Relaxed point defects in ZrLu2O5 (C2/c)

Each is one defect in a periodic cell, named by the atoms that it adds and removes. Nearby atoms may have rearranged, and its site needn't be the most stable one. Unless it was free, the lattice is the bulk crystal's, which may come from another functional.

One O vacancy (Lu24O59Zr12), relaxed in r2SCAN:
95
Lattice="-3.1182 8.2098 -6.8726 -3.1182 -8.2098 -6.8726 -17.6466 0 -13.232" pbc="T T T"
O -20.444 0.914 -23.287
Lu -18.526 -0.012 -22.014
O -20.123 -1.704 -21.878
O -20.111 3.764 -21.885
O -19.784 0.924 -20.476
O -16.047 1.807 -19.987
O -19.11 -7.392 -19.121
O -19.132 -1.875 -19.139
O -19.12 3.57 -19.13
O -15.714 -1.039 -18.588
Lu -19.801 -5.481 -18.457
Lu -17.322 -2.751 -18.473
Lu -19.82 5.483 -18.458
Lu -19.825 0.032 -18.445
Lu -17.294 2.748 -18.449
O -18.006 0.848 -17.755
O -17.995 6.295 -17.761
O -18.001 -4.649 -17.748
O -15.361 -3.671 -17.175
O -15.366 1.802 -17.171
Zr -16.345 -5.478 -16.795
Zr -16.354 -0.012 -16.807
Zr -16.357 5.465 -16.769
O -11.641 0.921 -16.672
O -17.344 -1.826 -16.439
O -17.331 3.644 -16.418
O -14.701 -6.317 -15.82
O -14.708 -0.841 -15.829
O -14.698 4.619 -15.824
Lu -9.709 -0.022 -15.404
O -11.3 -1.716 -15.275
O -11.286 3.763 -15.27
Lu -15.407 -2.753 -15.156
Lu -15.399 2.723 -15.151
Lu -12.882 -5.486 -15.137
Lu -12.889 -0.016 -15.133
Lu -12.876 5.455 -15.136
O -16.993 1.026 -15.016
O -13.589 -3.578 -14.457
O -13.583 1.899 -14.462
O -13.586 7.363 -14.462
O -10.959 -4.555 -13.866
O -10.954 0.913 -13.863
O -16.659 -1.818 -13.615
Zr -11.945 -2.744 -13.481
Zr -11.934 2.728 -13.486
Zr -11.941 8.203 -13.491
O -7.186 1.827 -13.377
Zr -17.635 -0.002 -13.239
O -12.925 -0.929 -13.109
O -12.9 4.547 -13.108
O -10.3 -7.376 -12.516
O -10.292 -1.905 -12.522
O -10.281 3.565 -12.525
O -6.881 -1.032 -11.967
Lu -10.998 -5.466 -11.838
Lu -8.472 -2.728 -11.83
Lu -10.993 0.002 -11.837
Lu -8.456 2.738 -11.837
Lu -11.003 5.47 -11.849
O -12.586 -3.769 -11.699
O -12.581 1.7 -11.704
Lu -14.17 -0.005 -11.56
O -9.177 -4.637 -11.152
O -9.169 0.829 -11.164
O -9.178 6.3 -11.158
O -6.539 -3.666 -10.556
O -6.552 1.813 -10.566
O -12.246 -0.936 -10.293
Zr -7.535 -5.475 -10.179
Zr -7.527 -0.006 -10.182
Zr -7.534 5.471 -10.182
O -8.511 -1.819 -9.805
O -8.51 3.656 -9.811
O -5.893 -6.325 -9.212
O -5.876 -0.844 -9.218
O -5.886 4.643 -9.209
Lu -4.063 -5.507 -8.545
Lu -6.567 -2.755 -8.532
Lu -4.066 0 -8.523
Lu -6.588 2.73 -8.541
Lu -4.059 5.464 -8.527
O -8.175 1.026 -8.402
O -4.731 -3.585 -7.853
O -4.764 1.912 -7.857
O -4.759 7.377 -7.85
O -7.829 -1.815 -7
Zr -3.132 -2.706 -6.854
Zr -3.12 2.741 -6.874
O -4.132 -0.909 -6.501
O -4.102 4.552 -6.498
O -3.743 -3.771 -5.111
O -3.774 1.708 -5.092
Lu -5.368 0.008 -4.945
O -3.434 -0.925 -3.69
